Relaxed point defects in Cu2InScO4 (P-3m1)

Each is one defect in a periodic cell, named by the atoms that it adds and removes. Nearby atoms may have rearranged, and its site needn't be the most stable one. Unless it was free, the lattice is the bulk crystal's, which may come from another functional.

One interstitial In atom (Cu18In10O36Sc9, charge +1), relaxed in r2SCAN:
73
Lattice="9.7792 0 0 4.8896 8.4691 0 0 0 11.4601" pbc="T T T"
In 9.782 5.646 0.004
In 13.037 5.649 0.003
In 11.411 8.467 0.002
O 3.32 1.917 1.073
O 6.519 1.904 1.063
O 9.714 1.919 1.069
O 4.908 4.693 1.061
O 8.131 4.696 1.07
O 11.409 4.698 1.08
O 6.52 7.452 1.063
O 9.773 7.531 1.079
O 13.04 7.53 1.082
In 1.64 0.962 2.844
Cu 6.522 1.962 2.896
Cu 3.87 2.234 2.921
Cu 9.211 2.248 2.919
Cu 4.956 4.67 2.895
Cu 8.106 4.684 2.903
Cu 11.406 4.711 2.905
Cu 6.552 6.876 2.91
Cu 9.781 7.521 2.904
Cu 13.017 7.517 2.908
O 3.293 1.9 4.72
O 6.519 1.893 4.711
O 9.746 1.904 4.722
O 4.898 4.698 4.711
O 8.143 4.7 4.718
O 11.41 4.692 4.717
O 6.521 7.487 4.719
O 9.769 7.534 4.716
O 13.047 7.533 4.719
Sc 9.788 5.651 5.709
Sc 13.033 5.65 5.708
Sc 11.41 8.462 5.708
Sc 4.892 2.825 5.759
Sc 8.147 2.825 5.757
Sc 11.41 2.845 5.771
Sc 6.52 5.642 5.751
Sc 8.169 8.459 5.767
Sc 14.651 8.458 5.764
O 1.63 0.942 6.71
O 4.905 0.932 6.723
O 8.137 0.932 6.722
O 3.259 3.783 6.725
O 6.52 3.766 6.717
O 9.78 3.784 6.723
O 4.876 6.582 6.722
O 8.165 6.579 6.723
O 11.41 6.589 6.714
Cu 1.647 0.949 8.538
Cu 4.919 0.889 8.54
Cu 8.115 0.909 8.539
Cu 3.23 3.814 8.542
Cu 6.519 3.763 8.519
Cu 9.787 3.825 8.54
Cu 4.842 6.575 8.539
Cu 8.209 6.564 8.539
Cu 11.398 6.581 8.544
O 6.52 3.763 10.333
O 1.629 0.94 10.383
O 4.903 0.921 10.365
O 8.138 0.925 10.365
O 3.252 3.783 10.366
O 9.785 3.784 10.365
O 4.868 6.584 10.364
O 8.174 6.582 10.365
O 11.408 6.586 10.382
In 4.9 2.826 11.382
In 8.137 2.829 11.382
In 11.408 2.837 11.429
In 6.519 5.633 11.378
In 8.16 8.461 11.429
In 14.654 8.46 11.432

One interstitial In atom (Cu18In10O36Sc9, charge +2, atomic moments summing to 0.9 μB), loosely relaxed in r2SCAN:
73
Lattice="9.7792 0 0 4.8896 8.4691 0 0 0 11.4601" pbc="T T T"
In 9.785 5.65 0.004
In 13.035 5.651 0.003
In 11.409 8.466 0.001
O 3.285 1.898 1.076
O 6.517 1.905 1.069
O 9.748 1.899 1.077
O 4.908 4.694 1.066
O 8.132 4.697 1.071
O 11.41 4.687 1.081
O 6.519 7.493 1.071
O 9.765 7.538 1.081
O 13.05 7.537 1.082
In 1.632 0.962 2.931
Cu 6.513 1.956 2.896
Cu 3.792 2.191 2.898
Cu 9.259 2.21 2.898
Cu 4.949 4.669 2.895
Cu 8.113 4.687 2.899
Cu 11.412 4.699 2.907
Cu 6.554 6.948 2.894
Cu 9.778 7.53 2.907
Cu 13.031 7.525 2.908
O 3.267 1.884 4.694
O 6.518 1.894 4.706
O 9.772 1.886 4.692
O 4.9 4.696 4.705
O 8.141 4.698 4.709
O 11.411 4.684 4.719
O 6.522 7.517 4.694
O 9.765 7.536 4.719
O 13.055 7.536 4.72
Sc 6.52 5.636 5.749
Sc 9.787 5.649 5.707
Sc 13.035 5.65 5.708
Sc 11.411 8.461 5.709
Sc 4.897 2.827 5.754
Sc 8.142 2.827 5.752
Sc 11.409 2.858 5.809
Sc 8.18 8.45 5.805
Sc 14.641 8.452 5.804
O 1.631 0.942 6.708
O 4.904 0.944 6.721
O 8.138 0.944 6.721
O 3.269 3.776 6.723
O 6.521 3.765 6.71
O 9.771 3.776 6.722
O 4.888 6.575 6.721
O 8.156 6.573 6.721
O 11.411 6.587 6.71
Cu 4.905 0.923 8.54
Cu 8.12 0.939 8.541
Cu 1.646 0.951 8.535
Cu 3.253 3.791 8.541
Cu 6.519 3.764 8.519
Cu 9.777 3.805 8.541
Cu 4.871 6.561 8.54
Cu 8.185 6.563 8.54
Cu 11.402 6.58 8.542
O 6.521 3.764 10.337
O 1.63 0.941 10.38
O 4.902 0.933 10.368
O 8.137 0.937 10.369
O 3.26 3.779 10.37
O 9.777 3.78 10.369
O 4.878 6.58 10.368
O 8.165 6.578 10.368
O 11.41 6.587 10.382
In 4.9 2.827 11.385
In 8.138 2.829 11.387
In 11.406 2.841 11.402
In 6.52 5.635 11.384
In 8.164 8.459 11.403
In 14.65 8.459 11.404

O in place of one Cu atom (Cu17In9O37Sc9, charge -1), loosely relaxed in r2SCAN:
72
Lattice="9.7792 0 0 4.8896 8.4691 0 0 0 11.4601" pbc="T T T"
In 9.78 0.067 0.049
In 8.179 2.829 0.02
In 11.386 2.83 0.019
In 9.781 5.67 0.015
O 9.783 1.927 0.995
O 3.281 1.898 1.078
O 6.503 1.895 1.076
O 4.892 4.728 1.062
O 8.132 4.745 1.075
O 11.429 4.747 1.074
O 6.532 7.534 1.076
O 13.026 7.536 1.076
O 9.782 7.56 1.078
Cu 3.364 1.89 2.912
Cu 6.425 1.888 2.911
Cu 4.895 4.698 2.906
Cu 8.069 4.808 2.909
Cu 11.492 4.812 2.908
Cu 6.606 7.438 2.912
Cu 12.947 7.435 2.912
Cu 9.779 7.549 2.915
O 9.642 0.956 3.738
O 3.265 1.883 4.729
O 6.519 1.885 4.728
O 9.795 2.085 4.682
O 4.893 4.708 4.733
O 8.12 4.715 4.728
O 11.446 4.713 4.73
O 12.952 7.434 4.736
O 6.598 7.468 4.735
O 9.778 7.534 4.732
Sc 9.776 0.03 5.536
Sc 1.673 2.842 5.749
Sc 4.896 2.819 5.692
Sc 8.117 2.845 5.743
Sc 9.784 5.636 5.669
Sc 8.15 8.463 5.744
Sc 11.413 8.458 5.728
Sc 3.272 5.656 5.77
Sc 6.516 5.664 5.753
O 1.616 0.941 6.685
O 4.896 0.948 6.731
O 8.169 0.941 6.672
O 3.283 3.75 6.733
O 6.506 3.76 6.73
O 9.782 3.762 6.701
O 4.895 6.632 6.715
O 8.183 6.577 6.73
O 11.378 6.576 6.731
Cu 1.649 0.93 8.509
Cu 4.889 0.949 8.548
Cu 8.132 0.936 8.498
Cu 3.267 3.752 8.545
Cu 6.522 3.76 8.543
Cu 9.78 3.827 8.524
Cu 8.193 6.583 8.541
Cu 11.37 6.58 8.54
Cu 4.895 6.67 8.539
O 1.66 0.945 10.34
O 8.126 0.945 10.332
O 9.783 3.836 10.349
O 4.891 0.957 10.376
O 3.251 3.776 10.376
O 6.537 3.776 10.375
O 4.893 6.646 10.377
O 8.164 6.609 10.369
O 11.402 6.606 10.367
In 3.255 0.021 11.45
In 6.529 0.021 11.444
In 6.52 5.676 11.433
In 13.044 5.677 11.437
In 4.893 2.841 11.451

O in place of one Cu atom (Cu17In9O37Sc9, charge -3), relaxed in r2SCAN:
72
Lattice="9.7792 0 0 4.8896 8.4691 0 0 0 11.4601" pbc="T T T"
In 4.884 2.872 0.051
In 9.775 5.686 0.102
In 9.775 0.071 0.724
O 6.696 7.463 1.048
O 12.852 7.465 1.048
O 9.773 7.618 1.05
O 3.26 1.9 1.067
O 6.507 1.901 1.066
O 9.774 2.104 1.088
O 8.091 4.748 1.06
O 11.459 4.747 1.059
O 4.885 4.777 1.052
Cu 3.352 1.84 2.902
Cu 6.421 1.852 2.901
Cu 4.893 4.787 2.902
Cu 8.013 4.856 2.908
Cu 11.544 4.858 2.907
Cu 6.808 7.331 2.907
Cu 12.739 7.333 2.907
Cu 9.77 7.59 2.911
O 4.883 8.29 2.923
O 3.261 1.868 4.714
O 6.516 1.87 4.713
O 9.779 2.039 4.729
O 4.89 4.734 4.725
O 8.114 4.702 4.726
O 11.442 4.701 4.724
O 6.705 7.431 4.748
O 12.851 7.431 4.749
O 9.777 7.563 4.743
Sc 9.778 0.031 4.888
Sc 9.779 5.646 5.607
Sc 4.89 2.836 5.662
Sc 8.198 2.784 5.724
Sc 11.362 2.784 5.725
Sc 3.245 0.009 5.803
Sc 6.534 0.009 5.802
Sc 6.514 5.662 5.81
Sc 13.044 5.661 5.811
O 1.651 0.946 6.719
O 8.125 0.948 6.719
O 4.89 0.988 6.734
O 3.277 3.744 6.724
O 6.5 3.743 6.725
O 9.78 3.826 6.727
O 4.888 6.593 6.715
O 8.21 6.559 6.74
O 11.347 6.558 6.74
Cu 1.512 0.885 8.549
Cu 8.262 0.885 8.549
Cu 4.888 1.067 8.535
Cu 3.279 3.713 8.533
Cu 6.498 3.714 8.533
Cu 9.777 3.935 8.535
Cu 8.298 6.532 8.535
Cu 11.258 6.536 8.535
Cu 4.884 6.762 8.544
O 8.213 6.597 10.343
O 11.338 6.598 10.343
O 1.577 0.945 10.406
O 8.197 0.942 10.407
O 4.886 1.028 10.352
O 3.263 3.767 10.361
O 6.51 3.766 10.362
O 9.776 3.886 10.355
O 4.884 6.694 10.398
In 6.513 5.695 11.342
In 13.036 5.696 11.343
In 3.247 0.042 11.357
In 6.522 0.043 11.357
In 8.177 2.842 11.43
In 11.374 2.842 11.431

O in place of one Cu atom (Cu17In9O37Sc9, charge -2, atomic moments summing to 0.9 μB), loosely relaxed in r2SCAN:
72
Lattice="9.7792 0 0 4.8896 8.4691 0 0 0 11.4601" pbc="T T T"
In 4.886 2.87 0.05
In 9.774 5.686 0.084
In 9.776 0.063 0.492
O 6.675 7.478 1.044
O 12.875 7.48 1.045
O 3.262 1.901 1.071
O 6.508 1.901 1.072
O 9.773 2.05 1.09
O 4.885 4.779 1.056
O 8.093 4.754 1.068
O 11.456 4.754 1.067
O 9.774 7.618 1.053
Cu 3.361 1.867 2.907
Cu 6.413 1.88 2.909
Cu 4.896 4.756 2.911
Cu 8.023 4.836 2.903
Cu 11.534 4.847 2.901
Cu 6.703 7.383 2.9
Cu 12.85 7.371 2.901
Cu 9.771 7.632 2.902
O 4.882 8.129 2.972
O 3.259 1.87 4.722
O 6.517 1.871 4.723
O 9.778 1.996 4.735
O 4.889 4.738 4.739
O 8.111 4.712 4.714
O 11.444 4.713 4.711
O 6.699 7.444 4.745
O 12.854 7.441 4.747
O 9.777 7.567 4.725
Sc 9.777 0.014 5.13
Sc 9.779 5.65 5.612
Sc 4.888 2.839 5.667
Sc 8.202 2.789 5.711
Sc 11.358 2.79 5.71
Sc 3.253 0.01 5.8
Sc 6.523 0.009 5.8
Sc 6.522 5.659 5.814
Sc 13.035 5.656 5.817
O 1.601 0.917 6.684
O 8.174 0.918 6.686
O 4.89 0.985 6.737
O 3.269 3.747 6.734
O 6.507 3.747 6.731
O 9.78 3.826 6.72
O 8.213 6.563 6.737
O 11.345 6.561 6.738
O 4.889 6.656 6.692
Cu 1.497 0.88 8.524
Cu 8.276 0.879 8.527
Cu 4.886 1.057 8.539
Cu 3.272 3.716 8.546
Cu 6.504 3.72 8.542
Cu 9.78 3.921 8.536
Cu 8.289 6.546 8.536
Cu 11.264 6.543 8.537
Cu 4.886 6.818 8.532
O 8.206 6.603 10.348
O 11.345 6.602 10.349
O 1.564 0.935 10.384
O 8.209 0.932 10.387
O 4.886 1.023 10.356
O 3.255 3.765 10.376
O 6.518 3.765 10.373
O 9.776 3.872 10.363
O 4.885 6.727 10.396
In 6.513 5.692 11.348
In 13.037 5.693 11.35
In 3.247 0.047 11.364
In 6.523 0.048 11.365
In 8.181 2.834 11.454
In 11.367 2.832 11.454

O in place of one Sc atom (Cu18In9O37Sc8, charge -1, atomic moments summing to 2 μB), loosely relaxed in r2SCAN:
72
Lattice="9.7792 0 0 4.8896 8.4691 0 0 0 11.4601" pbc="T T T"
In 9.778 0.045 0.02
In 6.53 5.667 0.037
In 9.776 5.668 0.004
In 13.025 5.664 0.029
O 6.536 7.573 1.037
O 13.008 7.565 1.035
O 3.276 1.906 1.058
O 6.508 1.904 1.055
O 9.777 1.916 1.05
O 4.886 4.695 1.071
O 8.152 4.718 1.079
O 11.399 4.722 1.081
O 9.778 7.561 1.073
Cu 6.806 7.504 2.826
Cu 12.692 7.459 2.817
Cu 3.335 1.913 2.894
Cu 6.462 1.924 2.892
Cu 9.781 2.084 2.868
Cu 4.888 4.634 2.897
Cu 8.172 4.751 2.916
Cu 11.372 4.775 2.918
Cu 9.778 7.542 2.926
O 12.66 7.42 4.549
O 9.786 2.183 4.618
O 6.906 7.429 4.555
O 3.295 1.927 4.687
O 6.497 1.925 4.686
O 4.891 4.691 4.684
O 8.158 4.753 4.72
O 11.407 4.755 4.721
O 9.784 7.564 4.74
Sc 6.571 0.049 5.744
Sc 3.217 0.051 5.748
Sc 8.192 2.795 5.712
Sc 11.38 2.797 5.709
Sc 6.506 5.739 5.661
Sc 9.779 5.689 5.721
Sc 13.057 5.736 5.662
Sc 4.896 2.867 5.761
O 4.901 7.07 6.182
O 4.895 0.984 6.728
O 3.232 3.779 6.714
O 6.563 3.784 6.708
O 9.788 3.823 6.748
O 1.857 1.111 6.814
O 7.928 1.11 6.813
O 8.144 6.606 6.762
O 11.422 6.607 6.761
O 4.884 5.854 7.061
Cu 4.881 1.002 8.526
Cu 3.241 3.769 8.525
Cu 6.551 3.781 8.518
Cu 9.785 3.833 8.542
Cu 1.813 1.098 8.572
Cu 8.015 1.079 8.568
Cu 8.185 6.562 8.553
Cu 11.372 6.562 8.551
Cu 4.887 6.265 8.767
O 1.629 0.976 10.389
O 4.888 0.963 10.36
O 8.157 0.97 10.389
O 3.251 3.797 10.374
O 6.529 3.802 10.368
O 9.783 3.796 10.38
O 8.155 6.595 10.386
O 11.398 6.593 10.383
O 4.889 6.624 10.511
In 3.262 0.026 11.428
In 6.513 0.026 11.421
In 4.892 2.843 11.424
In 8.149 2.846 11.447
In 11.411 2.846 11.456

O in place of one Sc atom (Cu18In9O37Sc8, charge -3), loosely relaxed in r2SCAN:
72
Lattice="9.7792 0 0 4.8896 8.4691 0 0 0 11.4601" pbc="T T T"
In 9.771 0.054 0.011
In 9.77 5.675 0.009
In 6.53 5.66 0.054
In 13.013 5.659 0.051
O 3.262 1.909 1.041
O 6.501 1.908 1.041
O 9.771 1.928 1.032
O 6.527 7.582 1.018
O 13.011 7.578 1.016
O 4.88 4.693 1.076
O 8.154 4.714 1.079
O 11.387 4.713 1.075
O 9.769 7.563 1.063
Cu 6.743 7.506 2.818
Cu 12.798 7.497 2.817
Cu 3.311 1.916 2.884
Cu 6.459 1.918 2.884
Cu 9.774 2.063 2.856
Cu 4.888 4.632 2.908
Cu 8.17 4.714 2.925
Cu 11.382 4.717 2.92
Cu 9.776 7.546 2.923
O 9.777 2.154 4.615
O 6.889 7.397 4.555
O 12.668 7.402 4.556
O 3.289 1.912 4.679
O 6.484 1.911 4.68
O 4.886 4.677 4.697
O 8.149 4.725 4.728
O 11.406 4.726 4.724
O 9.775 7.537 4.742
Sc 3.199 0.025 5.717
Sc 6.572 0.023 5.717
Sc 8.183 2.767 5.711
Sc 11.37 2.769 5.709
Sc 6.497 5.732 5.666
Sc 9.777 5.663 5.69
Sc 13.055 5.735 5.663
Sc 4.887 2.846 5.78
O 4.896 7.027 6.244
O 4.885 0.961 6.721
O 3.217 3.75 6.715
O 6.56 3.755 6.714
O 9.779 3.8 6.748
O 1.844 1.083 6.79
O 7.92 1.086 6.795
O 8.144 6.585 6.753
O 11.411 6.585 6.755
O 4.88 5.785 7.091
Cu 1.725 1.045 8.55
Cu 4.878 0.969 8.522
Cu 3.221 3.775 8.528
Cu 6.552 3.778 8.527
Cu 9.774 3.832 8.545
Cu 8.18 6.564 8.545
Cu 11.37 6.564 8.546
Cu 8.039 1.044 8.554
Cu 4.886 6.224 8.795
O 1.618 0.972 10.38
O 4.881 0.967 10.359
O 8.146 0.971 10.383
O 3.249 3.806 10.379
O 6.516 3.807 10.379
O 9.772 3.804 10.385
O 8.144 6.594 10.385
O 11.397 6.592 10.386
O 4.883 6.62 10.529
In 3.262 0.028 11.42
In 6.498 0.027 11.42
In 4.882 2.847 11.419
In 8.136 2.853 11.434
In 11.408 2.852 11.433

O in place of one Sc atom (Cu18In9O37Sc8, charge -2, atomic moments summing to 1 μB), loosely relaxed in r2SCAN:
72
Lattice="9.7792 0 0 4.8896 8.4691 0 0 0 11.4601" pbc="T T T"
In 9.777 0.056 0.022
In 6.535 5.656 0.04
In 9.779 5.677 0
In 13.02 5.659 0.036
O 9.778 1.928 1.045
O 6.54 7.574 1.026
O 13.013 7.571 1.027
O 3.269 1.908 1.055
O 6.511 1.908 1.053
O 4.886 4.699 1.074
O 8.16 4.722 1.081
O 11.395 4.727 1.086
O 9.777 7.564 1.066
Cu 6.788 7.501 2.819
Cu 12.76 7.486 2.821
Cu 3.319 1.914 2.895
Cu 6.464 1.92 2.894
Cu 9.784 2.067 2.865
Cu 4.887 4.636 2.903
Cu 8.171 4.748 2.923
Cu 11.378 4.774 2.925
Cu 9.777 7.557 2.921
O 9.783 2.178 4.619
O 6.9 7.424 4.551
O 12.67 7.423 4.553
O 3.294 1.927 4.688
O 6.493 1.926 4.687
O 4.893 4.688 4.69
O 8.158 4.751 4.723
O 11.411 4.753 4.725
O 9.781 7.56 4.737
Sc 3.21 0.045 5.742
Sc 6.573 0.045 5.737
Sc 8.191 2.791 5.714
Sc 11.375 2.792 5.712
Sc 6.505 5.739 5.662
Sc 9.781 5.687 5.708
Sc 13.061 5.742 5.663
Sc 4.894 2.863 5.777
O 4.903 7.055 6.194
O 4.894 0.978 6.726
O 3.228 3.778 6.717
O 6.562 3.779 6.713
O 9.785 3.822 6.749
O 1.852 1.108 6.804
O 7.931 1.104 6.801
O 8.145 6.602 6.758
O 11.421 6.605 6.756
O 4.886 5.845 7.074
Cu 4.889 0.977 8.527
Cu 3.237 3.769 8.528
Cu 6.554 3.776 8.525
Cu 9.785 3.834 8.547
Cu 8.179 6.567 8.548
Cu 11.385 6.574 8.547
Cu 1.738 1.069 8.561
Cu 8.044 1.056 8.558
Cu 4.888 6.291 8.773
O 1.623 0.978 10.388
O 4.889 0.97 10.362
O 8.155 0.973 10.385
O 3.254 3.8 10.377
O 6.524 3.8 10.375
O 9.781 3.802 10.387
O 8.149 6.597 10.385
O 11.405 6.598 10.383
O 4.89 6.628 10.521
In 3.269 0.032 11.418
In 6.508 0.031 11.419
In 4.89 2.847 11.428
In 8.144 2.855 11.44
In 11.415 2.857 11.448

O in place of one In atom (Cu18In8O37Sc9, charge -1), loosely relaxed in r2SCAN:
72
Lattice="9.7792 0 0 4.8896 8.4691 0 0 0 11.4601" pbc="T T T"
In 4.946 2.846 0.012
In 9.824 5.66 0.005
O 8.183 4.71 1.035
O 11.52 4.767 1.031
O 9.889 7.581 1.023
O 3.324 1.909 1.086
O 6.555 1.881 1.087
O 9.848 2.21 1.14
O 4.919 4.727 1.088
O 6.85 7.399 1.14
O 12.846 7.42 1.202
O 13.905 8.102 1.946
Cu 9.865 7.569 2.842
Cu 3.315 1.912 2.897
Cu 6.497 1.891 2.906
Cu 9.789 2.117 2.905
Cu 4.888 4.687 2.907
Cu 8.122 4.688 2.856
Cu 11.494 4.765 2.851
Cu 6.703 7.426 2.901
Cu 12.532 7.223 3.011
O 3.25 1.882 4.707
O 6.498 1.863 4.727
O 9.751 1.875 4.707
O 4.859 4.701 4.729
O 8.118 4.691 4.684
O 11.415 4.708 4.677
O 6.492 7.512 4.705
O 9.784 7.537 4.67
O 12.953 7.48 4.767
Sc 4.873 2.817 5.701
Sc 8.129 2.817 5.706
Sc 11.39 2.808 5.682
Sc 6.5 5.639 5.711
Sc 9.755 5.637 5.659
Sc 8.123 8.465 5.676
Sc 14.648 8.463 5.68
Sc 6.487 0.003 5.778
Sc 13.023 5.622 5.785
O 1.608 0.931 6.662
O 4.845 0.936 6.71
O 8.147 0.935 6.69
O 3.23 3.732 6.714
O 6.504 3.759 6.704
O 9.772 3.776 6.672
O 4.878 6.598 6.691
O 8.152 6.585 6.665
O 11.352 6.559 6.718
Cu 1.795 1.031 8.475
Cu 4.832 0.995 8.531
Cu 8.083 1.006 8.507
Cu 3.278 3.687 8.536
Cu 6.517 3.761 8.535
Cu 9.791 3.829 8.493
Cu 4.9 6.508 8.507
Cu 8.242 6.566 8.486
Cu 11.369 6.56 8.536
O 1.832 1.046 10.252
O 4.897 0.983 10.345
O 8.064 1.036 10.288
O 9.841 3.828 10.303
O 4.945 6.45 10.286
O 8.252 6.588 10.297
O 3.311 3.737 10.352
O 6.564 3.775 10.363
O 11.465 6.606 10.351
In 6.569 0.068 11.319
In 3.359 5.647 11.321
In 3.232 0.021 11.401
In 1.649 2.776 11.403
In 8.234 2.791 11.42
In 6.55 5.716 11.412

O in place of one In atom (Cu18In8O37Sc9, charge -3), loosely relaxed in r2SCAN:
72
Lattice="9.7792 0 0 4.8896 8.4691 0 0 0 11.4601" pbc="T T T"
In 9.788 5.634 0.027
O 13.439 7.609 0.739
O 11.446 4.637 1.012
O 9.698 7.549 1.021
O 6.506 1.84 1.095
O 3.282 1.868 1.092
O 4.875 4.647 1.097
O 8.143 4.675 1.058
O 6.694 7.388 1.14
O 9.782 2.099 1.154
O 12.177 7.156 1.532
Cu 11.462 4.676 2.844
Cu 3.326 1.918 2.906
Cu 6.512 1.878 2.91
Cu 9.821 2.116 2.929
Cu 4.889 4.652 2.908
Cu 8.175 4.709 2.876
Cu 6.71 7.469 2.915
Cu 9.751 7.591 2.853
Cu 12.644 7.421 3.2
O 3.341 1.949 4.725
O 6.565 1.927 4.736
O 9.847 1.936 4.741
O 4.932 4.745 4.73
O 8.207 4.754 4.697
O 11.493 4.764 4.688
O 6.577 7.597 4.732
O 9.854 7.601 4.697
O 13.13 7.603 4.887
Sc 3.329 0.055 5.683
Sc 1.696 2.887 5.686
Sc 4.957 2.879 5.736
Sc 8.211 2.886 5.703
Sc 6.585 5.701 5.684
Sc 9.842 5.703 5.657
Sc 0.089 0.076 5.766
Sc 6.574 0.07 5.786
Sc 3.329 5.692 5.767
O 1.726 1.016 6.681
O 4.933 0.995 6.725
O 8.221 1.038 6.695
O 3.313 3.81 6.714
O 6.588 3.828 6.711
O 9.847 3.842 6.681
O 4.99 6.632 6.677
O 8.224 6.635 6.668
O 11.432 6.617 6.714
Cu 1.83 1.055 8.492
Cu 8.009 1.131 8.483
Cu 3.294 3.753 8.54
Cu 9.804 3.851 8.509
Cu 5.004 6.348 8.459
Cu 8.213 6.548 8.492
Cu 11.358 6.559 8.536
Cu 4.896 0.97 8.551
Cu 6.556 3.786 8.553
O 7.924 1.082 10.243
O 4.943 6.233 10.211
O 1.776 1.012 10.266
O 9.785 3.792 10.319
O 8.186 6.531 10.304
O 4.863 0.915 10.367
O 3.258 3.712 10.357
O 6.538 3.733 10.389
O 11.396 6.559 10.351
In 1.593 2.732 11.425
In 4.895 2.793 11.437
In 8.196 2.75 11.445
In 3.314 5.646 11.375
In 8.046 8.438 11.416
In 11.459 8.466 11.38
In 6.5 5.671 11.451

O in place of one In atom (Cu18In8O37Sc9, charge -2, atomic moments summing to 1 μB), loosely relaxed in r2SCAN:
72
Lattice="9.7792 0 0 4.8896 8.4691 0 0 0 11.4601" pbc="T T T"
In 4.948 2.849 0.007
O 8.19 4.721 1.03
O 11.518 4.773 1.018
O 9.889 7.578 1.014
O 3.329 1.916 1.088
O 6.557 1.889 1.088
O 4.921 4.726 1.089
O 6.856 7.405 1.146
O 9.856 2.24 1.151
O 12.819 7.398 1.19
O 13.883 8.079 1.947
Cu 11.48 4.761 2.838
Cu 9.864 7.555 2.835
Cu 3.311 1.912 2.899
Cu 6.497 1.894 2.906
Cu 9.79 2.098 2.918
Cu 4.887 4.683 2.908
Cu 8.137 4.699 2.852
Cu 6.696 7.435 2.913
Cu 12.522 7.197 3.02
O 3.255 1.883 4.71
O 6.492 1.86 4.73
O 9.744 1.861 4.72
O 4.854 4.695 4.731
O 8.114 4.686 4.681
O 11.423 4.71 4.669
O 6.48 7.512 4.717
O 9.792 7.539 4.667
O 12.962 7.482 4.781
Sc 9.756 5.635 5.64
Sc 4.871 2.814 5.717
Sc 8.128 2.812 5.706
Sc 11.385 2.803 5.673
Sc 6.498 5.637 5.702
Sc 8.118 8.462 5.667
Sc 14.645 8.458 5.697
Sc 6.488 0.001 5.786
Sc 13.022 5.621 5.792
O 9.772 3.778 6.649
O 8.155 6.58 6.646
O 1.613 0.933 6.659
O 4.84 0.93 6.711
O 8.14 0.937 6.701
O 3.224 3.729 6.714
O 6.504 3.759 6.705
O 4.881 6.586 6.7
O 11.345 6.554 6.715
Cu 1.783 1.026 8.474
Cu 4.834 0.984 8.536
Cu 8.086 1.015 8.518
Cu 3.273 3.692 8.538
Cu 6.525 3.768 8.539
Cu 9.799 3.842 8.471
Cu 4.927 6.49 8.513
Cu 8.233 6.566 8.468
Cu 11.367 6.562 8.533
O 8.075 1.041 10.302
O 1.835 1.054 10.255
O 9.843 3.836 10.287
O 4.951 6.456 10.296
O 8.25 6.595 10.285
O 11.469 6.613 10.346
O 4.902 0.986 10.354
O 3.314 3.744 10.356
O 6.568 3.782 10.371
In 6.577 0.071 11.324
In 3.362 5.655 11.321
In 3.229 0.024 11.404
In 1.647 2.779 11.402
In 8.247 2.795 11.426
In 6.554 5.728 11.423
In 9.825 5.665 11.446

Cu in place of one O atom (Cu19In9O35Sc9, charge +1), loosely relaxed in r2SCAN:
72
Lattice="9.7792 0 0 4.8896 8.4691 0 0 0 11.4601" pbc="T T T"
In 1.63 2.823 0.002
In 3.264 5.638 0.002
In 8.211 2.799 0.21
O 13.077 7.547 1.021
O 3.29 1.863 1.069
O 6.474 1.855 1.103
O 4.906 4.711 1.078
O 11.407 4.706 1.079
O 8.156 4.799 1.109
O 9.782 7.526 1.07
O 6.521 7.588 1.074
Cu 0.966 1.085 1.997
Cu 3.268 1.872 2.902
Cu 6.56 1.912 2.921
Cu 9.137 2.425 2.862
Cu 4.914 4.705 2.915
Cu 8.163 4.745 2.928
Cu 11.339 4.701 2.911
Cu 6.56 7.407 2.912
Cu 9.764 7.508 2.906
Cu 13.069 7.585 2.854
O 9.71 1.932 4.649
O 3.25 1.892 4.709
O 6.506 1.909 4.731
O 4.887 4.7 4.729
O 8.127 4.707 4.739
O 11.371 4.718 4.721
O 6.512 7.501 4.716
O 9.758 7.527 4.72
O 13.01 7.543 4.669
Sc 9.745 0.028 5.648
Sc 3.243 0.005 5.721
Sc 6.503 0.007 5.712
Sc 11.37 2.831 5.683
Sc 13.018 5.657 5.701
Sc 4.867 2.835 5.756
Sc 8.129 2.829 5.786
Sc 6.496 5.648 5.768
Sc 9.764 5.658 5.753
O 4.87 0.941 6.715
O 8.14 0.934 6.718
O 1.588 0.953 6.664
O 3.221 3.778 6.72
O 9.771 3.768 6.74
O 4.856 6.62 6.686
O 8.134 6.603 6.733
O 11.404 6.603 6.72
O 6.494 3.772 6.773
Cu 1.629 0.987 8.483
Cu 4.894 0.952 8.531
Cu 8.098 1.043 8.54
Cu 3.222 3.776 8.547
Cu 4.881 6.543 8.496
Cu 8.145 6.576 8.546
Cu 11.407 6.584 8.541
Cu 6.598 3.727 8.596
Cu 9.731 3.721 8.564
O 1.646 0.952 10.323
O 4.904 6.537 10.33
O 4.912 0.95 10.36
O 8.139 1.014 10.384
O 6.617 3.726 10.436
O 9.758 3.718 10.413
O 3.253 3.755 10.387
O 8.148 6.583 10.376
O 11.427 6.586 10.373
In 14.647 8.433 11.26
In 3.291 0 11.4
In 6.523 0 11.444
In 4.919 2.835 11.415
In 6.527 5.635 11.432
In 9.794 5.646 11.427
